Relaxed structures from a DFT study of Mg on Cu's site at the 1/2⟨110⟩ edge dislocation in Cu (Fm-3m)

They can include metastable forms and reference structures, such as a clean host or a free molecule. Learned potentials proposed many of the starting structures, and made any amorphous part.

The defect in the dipole's cell (Cu743Mg), relaxed in PBEsol with the first 506 atoms held:
744
Lattice="39.2928 0 0 0.0652 24.6673 2.1821 0 0 8.7284" pbc="T T T"
Cu 5.089 1.185 0.643
Cu 7.713 1.241 0.63
Cu 12.999 1.242 0.629
Cu 15.63 1.194 0.639
Cu 10.354 1.254 0.627
Cu 18.799 7.198 0.646
Cu 23.487 0.863 0.704
Cu 20.872 0.974 0.684
Cu 18.251 1.096 0.66
Cu 4.413 7.314 0.707
Cu 16.393 7.328 0.745
Cu 6.801 7.376 0.841
Cu 14.007 7.36 0.882
Cu 9.194 7.347 0.952
Cu 11.606 7.337 0.968
Cu 11.69 3.262 1.247
Cu 1.09 3.043 1.344
Cu 19.637 3.057 1.338
Cu 3.714 3.163 1.313
Cu 6.355 3.248 1.277
Cu 14.358 3.248 1.267
Cu 17.007 3.177 1.303
Cu 9.016 3.266 1.251
Cu 25.071 9.005 1.345
Cu 27.552 8.967 1.328
Cu 30.038 8.955 1.322
Cu 32.524 8.962 1.328
Cu 35.009 8.998 1.342
Cu 27.433 2.8 1.384
Cu 22.25 2.94 1.364
Cu 24.846 2.852 1.379
Cu 22.6 9.085 1.366
Cu 37.483 9.075 1.36
Cu 0.648 9.191 1.385
Cu 20.147 9.207 1.397
Cu 3.089 9.328 1.43
Cu 17.708 9.346 1.448
Cu 22.742 15.31 1.433
Cu 5.526 9.432 1.498
Cu 15.269 9.433 1.52
Cu 20.303 15.45 1.482
Cu 5.437 15.64 1.531
Cu 15.375 15.643 1.532
Cu 17.848 15.568 1.511
Cu 7.921 15.679 1.546
Cu 12.893 15.679 1.548
Cu 10.399 9.442 1.607
Cu 12.832 9.444 1.587
Cu 7.966 9.455 1.571
Cu 10.407 15.689 1.554
Cu 10.356 5.27 1.825
Cu 13.034 5.269 1.841
Cu 4.961 5.233 1.935
Cu 15.742 5.24 1.909
Cu 7.671 5.276 1.856
Cu 21.044 5.02 2.031
Cu 38.989 5.01 2.039
Cu 2.3 5.124 2.001
Cu 18.425 5.138 1.986
Cu 28.745 4.833 2.072
Cu 31.298 4.831 2.073
Cu 23.625 4.925 2.056
Cu 26.189 4.862 2.068
Cu 33.853 4.858 2.071
Cu 36.414 4.918 2.061
Cu 23.883 11.112 2.106
Cu 26.346 11.054 2.075
Cu 21.429 11.22 2.137
Cu 24.061 17.325 2.143
Cu 1.818 11.341 2.164
Cu 18.982 11.357 2.171
Cu 4.266 11.46 2.203
Cu 6.72 11.522 2.248
Cu 16.533 11.468 2.212
Cu 21.652 17.459 2.234
Cu 24.803 23.457 2.235
Cu 22.181 23.559 2.213
Cu 19.561 23.681 2.189
Cu 3.9 23.779 2.171
Cu 16.947 23.789 2.17
Cu 6.506 23.856 2.16
Cu 9.114 23.892 2.158
Cu 11.727 23.894 2.159
Cu 14.338 23.862 2.16
Cu 9.175 11.532 2.286
Cu 11.625 11.528 2.291
Cu 14.078 11.518 2.26
Cu 19.193 17.585 2.266
Cu 6.636 17.729 2.274
Cu 14.188 17.732 2.275
Cu 16.699 17.677 2.273
Cu 9.154 17.755 2.276
Cu 11.671 17.755 2.277
Cu 3.779 1.138 2.835
Cu 6.399 1.22 2.817
Cu 14.316 1.224 2.814
Cu 16.941 1.15 2.831
Cu 9.031 1.251 2.81
Cu 11.678 1.251 2.809
Cu 24.998 6.94 2.784
Cu 27.512 6.899 2.781
Cu 30.03 6.886 2.78
Cu 32.547 6.896 2.782
Cu 35.064 6.934 2.784
Cu 22.495 7.017 2.787
Cu 37.572 7.008 2.784
Cu 0.765 7.115 2.794
Cu 20.02 7.13 2.805
Cu 3.209 7.248 2.841
Cu 25.143 13.148 2.826
Cu 24.791 0.82 2.893
Cu 22.18 0.915 2.877
Cu 19.562 1.036 2.854
Cu 17.591 7.269 2.869
Cu 22.69 13.235 2.871
Cu 20.244 13.369 2.907
Cu 3.01 13.484 2.937
Cu 17.794 13.494 2.938
Cu 5.608 7.36 2.953
Cu 15.2 7.36 2.996
Cu 5.47 13.57 2.965
Cu 7.936 13.607 2.993
Cu 10.403 13.612 3.007
Cu 12.869 13.604 2.997
Cu 15.334 13.572 2.97
Cu 20.692 19.578 3.042
Cu 18.099 19.684 3.009
Cu 5.306 19.753 2.991
Cu 7.864 19.8 2.985
Cu 10.417 19.815 2.985
Cu 12.971 19.803 2.987
Cu 15.529 19.76 2.993
Cu 12.81 7.347 3.118
Cu 7.995 7.365 3.088
Cu 23.334 19.458 3.099
Cu 10.399 7.336 3.155
Cu 7.683 3.263 3.444
Cu 10.353 3.264 3.428
Cu 13.026 3.259 3.437
Cu 20.946 2.996 3.534
Cu 2.4 3.104 3.512
Cu 18.324 3.12 3.504
Cu 5.032 3.214 3.477
Cu 15.685 3.222 3.467
Cu 23.833 9.04 3.537
Cu 26.311 8.982 3.518
Cu 28.795 8.958 3.506
Cu 31.281 8.956 3.506
Cu 33.767 8.975 3.517
Cu 36.248 9.031 3.533
Cu 26.14 2.821 3.565
Cu 23.549 2.892 3.555
Cu 21.371 9.142 3.562
Cu 38.715 9.129 3.553
Cu 1.87 9.259 3.587
Cu 18.926 9.278 3.602
Cu 4.307 9.389 3.643
Cu 23.96 15.253 3.582
Cu 21.523 15.38 3.643
Cu 14.05 9.445 3.74
Cu 16.489 9.4 3.664
Cu 6.747 9.452 3.719
Cu 19.077 15.513 3.68
Cu 4.199 15.605 3.705
Cu 16.613 15.611 3.704
Cu 6.678 15.664 3.721
Cu 9.164 15.687 3.733
Cu 11.65 15.686 3.735
Cu 14.135 15.665 3.723
Cu 22.108 21.536 3.732
Cu 19.487 21.659 3.703
Cu 6.545 21.821 3.673
Cu 14.296 21.827 3.674
Cu 16.885 21.76 3.683
Cu 9.128 21.856 3.671
Cu 11.711 21.858 3.672
Cu 9.183 9.448 3.778
Cu 11.615 9.441 3.786
Cu 9.018 5.274 4.016
Cu 11.693 5.269 4.009
Cu 17.093 5.196 4.133
Cu 6.315 5.265 4.074
Cu 14.385 5.262 4.051
Cu 24.909 4.889 4.246
Cu 35.132 4.884 4.25
Cu 22.338 4.968 4.228
Cu 37.699 4.961 4.234
Cu 0.993 5.065 4.204
Cu 19.741 5.077 4.194
Cu 3.622 5.183 4.154
Cu 27.579 11.041 4.244
Cu 27.468 4.844 4.253
Cu 30.021 4.828 4.255
Cu 32.575 4.841 4.255
Cu 25.114 11.077 4.273
Cu 22.654 11.16 4.304
Cu 20.205 11.288 4.336
Cu 5.203 23.822 4.347
Cu 15.642 23.831 4.346
Cu 7.809 23.879 4.34
Cu 10.42 23.897 4.341
Cu 13.033 23.882 4.341
Cu 3.041 11.406 4.365
Cu 17.758 11.419 4.373
Cu 5.492 11.499 4.407
Cu 15.305 11.501 4.418
Cu 22.862 17.388 4.38
Cu 20.428 17.526 4.438
Cu 23.492 23.503 4.407
Cu 20.87 23.62 4.383
Cu 18.253 23.739 4.361
Cu 7.948 11.531 4.452
Cu 10.4 11.53 4.475
Cu 12.851 11.526 4.461
Cu 17.949 17.636 4.453
Cu 5.379 17.704 4.455
Cu 7.895 17.745 4.457
Cu 12.93 17.747 4.459
Cu 15.445 17.709 4.456
Cu 10.413 17.758 4.459
Cu 20.872 0.974 5.048
Cu 18.251 1.096 5.024
Cu 5.089 1.185 5.007
Cu 7.713 1.241 4.994
Cu 12.999 1.242 4.993
Cu 15.63 1.194 5.003
Cu 10.354 1.254 4.991
Cu 26.254 6.915 4.964
Cu 28.771 6.889 4.962
Cu 31.288 6.888 4.963
Cu 33.806 6.911 4.966
Cu 23.744 6.974 4.967
Cu 36.32 6.966 4.966
Cu 21.253 7.069 4.975
Cu 38.819 7.058 4.969
Cu 1.993 7.179 4.992
Cu 18.799 7.198 5.011
Cu 23.916 13.183 5.031
Cu 23.487 0.863 5.068
Cu 4.413 7.314 5.071
Cu 16.393 7.328 5.109
Cu 21.467 13.3 5.072
Cu 19.02 13.436 5.105
Cu 4.239 13.533 5.133
Cu 16.565 13.54 5.136
Cu 6.801 7.376 5.206
Cu 14.007 7.36 5.246
Cu 6.703 13.594 5.162
Cu 9.17 13.612 5.185
Cu 11.636 13.61 5.187
Cu 14.101 13.593 5.167
Cu 22.005 19.517 5.248
Cu 19.391 19.634 5.205
Cu 16.812 19.727 5.182
Cu 6.586 19.781 5.169
Cu 9.141 19.811 5.166
Cu 11.694 19.812 5.167
Cu 14.249 19.785 5.171
Cu 9.194 7.347 5.316
Cu 11.606 7.337 5.332
Cu 6.355 3.248 5.641
Cu 14.358 3.248 5.632
Cu 9.016 3.266 5.615
Cu 11.69 3.262 5.612
Cu 27.433 2.8 5.749
Cu 22.25 2.94 5.728
Cu 24.846 2.852 5.743
Cu 1.09 3.043 5.708
Cu 19.637 3.057 5.702
Cu 3.714 3.163 5.677
Cu 17.007 3.177 5.668
Cu 25.071 9.005 5.709
Cu 27.552 8.967 5.693
Cu 30.038 8.955 5.686
Cu 32.524 8.962 5.692
Cu 35.009 8.998 5.707
Cu 22.6 9.085 5.73
Cu 37.483 9.075 5.724
Cu 0.648 9.191 5.75
Cu 20.147 9.207 5.761
Cu 3.089 9.328 5.794
Cu 17.708 9.346 5.812
Cu 22.742 15.31 5.798
Cu 20.303 15.45 5.846
Cu 5.526 9.432 5.862
Cu 15.269 9.433 5.884
Cu 7.966 9.455 5.936
Cu 5.437 15.64 5.896
Cu 15.375 15.643 5.896
Cu 17.848 15.568 5.875
Cu 7.921 15.679 5.91
Cu 10.407 15.689 5.918
Cu 12.893 15.679 5.912
Cu 23.424 21.477 5.933
Cu 20.795 21.598 5.898
Cu 18.184 21.713 5.874
Cu 5.251 21.791 5.859
Cu 7.837 21.843 5.854
Cu 13.003 21.847 5.855
Cu 15.589 21.798 5.86
Cu 10.42 21.861 5.854
Cu 10.399 9.442 5.971
Cu 12.832 9.444 5.951
Cu 7.671 5.276 6.22
Cu 10.356 5.27 6.189
Cu 13.034 5.268 6.205
Cu 18.425 5.138 6.35
Cu 4.961 5.233 6.299
Cu 15.742 5.24 6.273
Cu 28.745 4.833 6.436
Cu 31.298 4.831 6.437
Cu 23.625 4.925 6.421
Cu 26.189 4.862 6.432
Cu 33.853 4.858 6.435
Cu 36.414 4.918 6.425
Cu 21.044 5.02 6.395
Cu 38.989 5.01 6.403
Cu 2.3 5.124 6.365
Cu 26.346 11.054 6.439
Cu 23.883 11.112 6.471
Cu 21.429 11.22 6.501
Cu 1.818 11.341 6.528
Cu 18.982 11.357 6.535
Cu 24.061 17.325 6.507
Cu 3.9 23.779 6.536
Cu 16.947 23.789 6.534
Cu 6.506 23.856 6.524
Cu 9.114 23.892 6.523
Cu 11.727 23.894 6.523
Cu 14.338 23.862 6.525
Cu 4.266 11.46 6.567
Cu 6.72 11.522 6.612
Cu 9.175 11.532 6.65
Cu 14.078 11.518 6.624
Cu 16.533 11.468 6.577
Cu 21.652 17.459 6.599
Cu 19.193 17.585 6.631
Cu 6.636 17.729 6.638
Cu 14.188 17.732 6.639
Cu 16.699 17.677 6.637
Cu 9.154 17.755 6.641
Cu 11.671 17.755 6.642
Cu 24.803 23.457 6.599
Cu 22.181 23.559 6.577
Cu 19.561 23.681 6.553
Cu 11.625 11.528 6.655
Cu 24.998 6.94 7.148
Cu 27.512 6.899 7.145
Cu 30.03 6.886 7.144
Cu 32.547 6.896 7.146
Cu 35.064 6.934 7.148
Cu 37.572 7.008 7.148
Cu 22.18 0.915 7.241
Cu 19.562 1.036 7.218
Cu 3.779 1.138 7.199
Cu 6.399 1.22 7.181
Cu 14.316 1.224 7.178
Cu 16.941 1.15 7.195
Cu 9.031 1.251 7.173
Cu 11.678 1.251 7.173
Cu 22.495 7.017 7.151
Cu 0.765 7.115 7.157
Cu 20.02 7.13 7.168
Cu 3.209 7.248 7.204
Cu 17.591 7.269 7.233
Cu 25.143 13.148 7.19
Cu 22.69 13.235 7.235
Cu 24.791 0.82 7.256
Cu 5.608 7.36 7.316
Cu 20.244 13.369 7.271
Cu 3.01 13.484 7.302
Cu 17.794 13.494 7.303
Cu 5.47 13.57 7.33
Cu 15.334 13.572 7.334
Cu 7.864 19.8 7.349
Cu 10.417 19.815 7.349
Cu 15.2 7.36 7.36
Cu 7.936 13.607 7.357
Cu 10.403 13.612 7.371
Cu 12.869 13.604 7.362
Cu 20.692 19.578 7.406
Cu 18.099 19.684 7.374
Cu 5.306 19.753 7.355
Cu 12.971 19.803 7.351
Cu 15.529 19.76 7.357
Cu 10.399 7.336 7.519
Cu 12.809 7.347 7.482
Cu 7.995 7.365 7.452
Cu 23.334 19.458 7.463
Cu 5.032 3.214 7.841
Cu 15.685 3.222 7.83
Cu 7.683 3.263 7.808
Cu 10.353 3.264 7.792
Cu 13.026 3.259 7.801
Cu 26.14 2.821 7.929
Cu 23.549 2.892 7.919
Cu 20.946 2.996 7.898
Cu 2.4 3.104 7.875
Cu 18.324 3.12 7.868
Cu 23.833 9.04 7.901
Cu 26.311 8.982 7.882
Cu 28.795 8.958 7.869
Cu 31.281 8.956 7.869
Cu 33.767 8.975 7.881
Cu 36.248 9.031 7.896
Cu 21.371 9.142 7.926
Cu 38.715 9.129 7.917
Cu 23.96 15.253 7.947
Cu 1.87 9.259 7.951
Cu 18.926 9.278 7.965
Cu 4.307 9.389 8.007
Cu 16.489 9.4 8.028
Cu 21.523 15.379 8.007
Cu 19.077 15.513 8.045
Cu 6.545 21.821 8.037
Cu 14.296 21.827 8.038
Cu 16.885 21.76 8.048
Cu 9.128 21.856 8.036
Cu 11.711 21.858 8.036
Cu 9.183 9.448 8.142
Cu 14.05 9.445 8.104
Cu 6.747 9.452 8.083
Cu 4.199 15.605 8.07
Cu 16.613 15.611 8.069
Cu 6.678 15.664 8.086
Cu 9.164 15.687 8.098
Cu 11.65 15.686 8.099
Cu 14.135 15.665 8.088
Cu 22.108 21.536 8.097
Cu 19.487 21.659 8.067
Cu 11.615 9.441 8.15
Cu 6.315 5.265 8.438
Cu 9.018 5.274 8.38
Cu 11.693 5.269 8.373
Cu 14.385 5.262 8.414
Cu 3.622 5.183 8.518
Cu 17.093 5.196 8.497
Cu 27.468 4.844 8.616
Cu 30.021 4.828 8.618
Cu 32.575 4.841 8.619
Cu 24.909 4.889 8.609
Cu 35.132 4.884 8.613
Cu 22.338 4.968 8.592
Cu 37.699 4.961 8.597
Cu 0.993 5.065 8.568
Cu 19.741 5.077 8.558
Cu 27.579 11.041 8.608
Cu 25.114 11.077 8.637
Cu 22.654 11.16 8.668
Cu 20.205 11.288 8.699
Cu 3.041 11.406 8.729
Cu 17.758 11.419 8.737
Cu 22.862 17.388 8.744
Cu 20.87 23.62 8.748
Cu 18.253 23.739 8.725
Cu 5.203 23.822 8.711
Cu 15.642 23.831 8.711
Cu 7.809 23.879 8.705
Cu 10.42 23.897 8.706
Cu 13.033 23.882 8.706
Cu 5.492 11.499 8.771
Cu 7.948 11.531 8.816
Cu 10.4 11.53 8.839
Cu 12.851 11.526 8.825
Cu 15.305 11.501 8.782
Cu 20.428 17.526 8.803
Cu 17.949 17.636 8.818
Cu 5.379 17.704 8.82
Cu 7.895 17.745 8.822
Cu 12.93 17.747 8.823
Cu 15.445 17.709 8.821
Cu 10.413 17.758 8.824
Cu 23.492 23.503 8.771
Cu 26.254 6.915 9.328
Cu 28.771 6.889 9.326
Cu 31.288 6.888 9.327
Cu 33.806 6.911 9.329
Cu 23.744 6.974 9.331
Cu 36.32 6.966 9.33
Cu 21.253 7.069 9.338
Cu 38.819 7.058 9.332
Cu 1.993 7.179 9.356
Cu 23.916 13.183 9.396
Cu 21.467 13.3 9.436
Cu 19.02 13.436 9.47
Cu 4.239 13.533 9.498
Cu 16.565 13.54 9.501
Cu 6.703 13.594 9.527
Cu 9.17 13.612 9.549
Cu 14.101 13.593 9.532
Cu 16.812 19.727 9.546
Cu 6.586 19.781 9.534
Cu 9.141 19.811 9.531
Cu 11.694 19.812 9.532
Cu 14.249 19.785 9.536
Cu 11.636 13.61 9.552
Cu 22.005 19.517 9.613
Cu 19.391 19.634 9.57
Cu 18.184 21.713 10.239
Cu 5.251 21.791 10.224
Cu 7.837 21.843 10.218
Cu 13.003 21.847 10.22
Cu 15.589 21.798 10.224
Cu 10.42 21.861 10.219
Cu 23.424 21.477 10.297
Cu 20.795 21.598 10.263
Cu 26.095 0.788 0.714
Cu 28.707 0.751 0.712
Cu 31.317 0.753 0.71
Cu 33.927 0.787 0.706
Cu 36.535 0.862 0.698
Cu 39.145 0.966 0.682
Cu 2.471 1.084 0.664
Cu 30.016 2.784 1.383
Cu 32.599 2.799 1.382
Cu 35.183 2.848 1.377
Cu 37.777 2.934 1.364
Cu 25.179 15.215 1.363
Cu 34.928 15.183 1.376
Cu 37.363 15.304 1.445
Cu 0.508 15.442 1.488
Cu 2.964 15.559 1.514
Cu 28.844 17.302 1.919
Cu 31.257 17.304 1.92
Cu 33.635 17.187 2.002
Cu 26.446 17.28 2.011
Cu 28.811 11.033 2.054
Cu 31.276 11.027 2.055
Cu 33.744 11.04 2.077
Cu 36.211 11.098 2.105
Cu 38.666 11.207 2.131
Cu 36.029 17.323 2.171
Cu 38.455 17.455 2.246
Cu 27.428 23.407 2.246
Cu 30.077 23.387 2.238
Cu 32.715 23.406 2.234
Cu 35.346 23.462 2.22
Cu 37.965 23.554 2.204
Cu 1.292 23.673 2.189
Cu 1.63 17.575 2.269
Cu 4.125 17.668 2.272
Cu 27.597 13.118 2.782
Cu 30.047 13.112 2.765
Cu 32.498 13.1 2.788
Cu 34.957 13.125 2.833
Cu 27.397 0.768 2.897
Cu 30.004 0.758 2.898
Cu 32.624 0.764 2.89
Cu 35.23 0.818 2.885
Cu 37.845 0.917 2.877
Cu 1.163 1.026 2.857
Cu 37.411 13.222 2.872
Cu 0.562 13.359 2.908
Cu 0.18 19.57 3.031
Cu 2.749 19.674 3.005
Cu 36.875 19.461 3.072
Cu 26.026 19.384 3.179
Cu 28.702 19.374 3.227
Cu 31.347 19.376 3.235
Mg 34.106 19.361 3.183
Cu 39.079 2.989 3.538
Cu 26.399 15.199 3.508
Cu 28.834 15.2 3.458
Cu 31.265 15.194 3.459
Cu 33.699 15.162 3.521
Cu 28.722 2.792 3.567
Cu 31.308 2.787 3.566
Cu 33.891 2.819 3.562
Cu 36.478 2.887 3.554
Cu 36.148 15.227 3.594
Cu 38.58 15.375 3.651
Cu 1.734 15.504 3.685
Cu 38.058 21.542 3.725
Cu 1.368 21.653 3.702
Cu 3.96 21.752 3.684
Cu 24.741 21.431 3.77
Cu 27.39 21.389 3.801
Cu 30.047 21.391 3.808
Cu 32.686 21.423 3.808
Cu 35.453 21.468 3.763
Cu 27.642 17.29 4.136
Cu 30.049 17.304 4.088
Cu 32.459 17.276 4.147
Cu 30.044 11.031 4.233
Cu 32.51 11.031 4.247
Cu 34.978 11.062 4.274
Cu 37.44 11.148 4.3
Cu 0.596 11.274 4.329
Cu 34.862 17.202 4.311
Cu 25.255 17.287 4.26
Cu 37.243 17.392 4.399
Cu 0.393 17.519 4.444
Cu 26.112 23.428 4.425
Cu 28.743 23.402 4.429
Cu 31.372 23.417 4.43
Cu 34.033 23.424 4.406
Cu 36.675 23.521 4.403
Cu 39.282 23.618 4.381
Cu 2.599 23.73 4.363
Cu 2.875 17.626 4.454
Cu 39.147 0.967 5.049
Cu 2.472 1.085 5.029
Cu 26.37 13.127 4.984
Cu 28.823 13.114 4.951
Cu 31.274 13.111 4.954
Cu 33.727 13.108 4.993
Cu 36.184 13.166 5.037
Cu 31.322 0.746 5.073
Cu 26.093 0.789 5.079
Cu 28.702 0.756 5.08
Cu 33.927 0.782 5.066
Cu 36.532 0.855 5.06
Cu 38.632 13.291 5.073
Cu 1.785 13.424 5.106
Cu 38.17 19.515 5.231
Cu 1.463 19.625 5.2
Cu 4.029 19.718 5.179
Cu 24.675 19.411 5.32
Cu 35.544 19.386 5.339
Cu 27.375 19.375 5.394
Cu 30.032 19.375 5.416
Cu 32.667 19.367 5.45
Cu 30.049 15.199 5.633
Cu 30.018 2.782 5.747
Cu 32.6 2.796 5.746
Cu 35.183 2.846 5.741
Cu 37.775 2.932 5.728
Cu 25.179 15.215 5.727
Cu 27.617 15.196 5.659
Cu 32.484 15.185 5.669
Cu 34.924 15.178 5.757
Cu 37.36 15.303 5.807
Cu 0.507 15.442 5.852
Cu 2.964 15.559 5.878
Cu 34.083 21.364 5.918
Cu 36.746 21.478 5.922
Cu 0.067 21.597 5.896
Cu 2.665 21.705 5.875
Cu 26.063 21.401 5.97
Cu 28.718 21.388 5.993
Cu 31.373 21.391 5.992
Cu 28.841 17.301 6.282
Cu 31.251 17.295 6.284
Cu 28.811 11.033 6.417
Cu 31.277 11.03 6.418
Cu 33.745 11.042 6.442
Cu 26.446 17.279 6.375
Cu 33.651 17.266 6.387
Cu 36.21 11.099 6.47
Cu 38.665 11.208 6.496
Cu 36.043 17.305 6.545
Cu 38.459 17.456 6.611
Cu 1.63 17.575 6.633
Cu 4.126 17.669 6.637
Cu 27.424 23.41 6.612
Cu 30.062 23.399 6.614
Cu 32.722 23.391 6.587
Cu 35.343 23.445 6.575
Cu 37.972 23.557 6.574
Cu 1.294 23.675 6.555
Cu 27.596 13.117 7.146
Cu 30.046 13.109 7.128
Cu 35.229 0.816 7.248
Cu 37.836 0.907 7.236
Cu 1.161 1.025 7.221
Cu 32.5 13.107 7.152
Cu 34.957 13.127 7.202
Cu 37.409 13.225 7.237
Cu 30.016 0.744 7.256
Cu 27.399 0.766 7.262
Cu 32.624 0.761 7.254
Cu 0.561 13.359 7.272
Cu 36.864 19.45 7.443
Cu 0.17 19.571 7.397
Cu 2.747 19.675 7.37
Cu 26.028 19.384 7.544
Cu 34.124 19.371 7.521
Cu 28.712 19.374 7.594
Cu 31.354 19.366 7.6
Cu 28.831 15.198 7.821
Cu 31.261 15.187 7.822
Cu 28.726 2.786 7.929
Cu 31.308 2.786 7.929
Cu 33.89 2.818 7.927
Cu 36.478 2.886 7.918
Cu 39.077 2.985 7.901
Cu 26.398 15.198 7.872
Cu 33.701 15.182 7.888
Cu 36.144 15.239 7.965
Cu 38.579 15.375 8.015
Cu 1.733 15.504 8.049
Cu 3.96 21.752 8.048
Cu 24.741 21.43 8.134
Cu 32.745 21.369 8.126
Cu 35.408 21.423 8.094
Cu 38.047 21.535 8.091
Cu 1.366 21.653 8.067
Cu 27.39 21.389 8.167
Cu 30.057 21.385 8.179
Cu 27.64 17.289 8.501
Cu 30.045 17.302 8.453
Cu 32.448 17.264 8.496
Cu 30.042 11.027 8.596
Cu 32.51 11.031 8.61
Cu 34.979 11.062 8.639
Cu 25.254 17.287 8.624
Cu 34.838 17.274 8.648
Cu 37.44 11.147 8.664
Cu 0.596 11.274 8.693
Cu 39.276 23.614 8.746
Cu 2.598 23.73 8.727
Cu 37.24 17.386 8.768
Cu 0.392 17.518 8.809
Cu 2.875 17.626 8.818
Cu 26.112 23.427 8.79
Cu 28.746 23.397 8.794
Cu 31.404 23.385 8.781
Cu 34.032 23.425 8.76
Cu 36.652 23.496 8.757
Cu 26.37 13.127 9.349
Cu 28.821 13.114 9.315
Cu 31.268 13.099 9.315
Cu 33.728 13.107 9.356
Cu 36.187 13.166 9.401
Cu 38.633 13.29 9.437
Cu 1.785 13.425 9.47
Cu 4.029 19.717 9.543
Cu 35.531 19.408 9.611
Cu 38.165 19.512 9.599
Cu 1.461 19.625 9.562
Cu 24.675 19.411 9.685
Cu 32.73 19.354 9.696
Cu 27.375 19.375 9.756
Cu 30.044 19.373 9.784
Cu 27.616 15.197 10.024
Cu 30.046 15.201 9.998
Cu 32.469 15.156 10.024
Cu 2.664 21.705 10.238
Cu 26.064 21.4 10.334
Cu 31.419 21.367 10.343
Cu 34.078 21.416 10.281
Cu 36.722 21.474 10.282
Cu 0.062 21.594 10.259
Cu 28.725 21.383 10.354
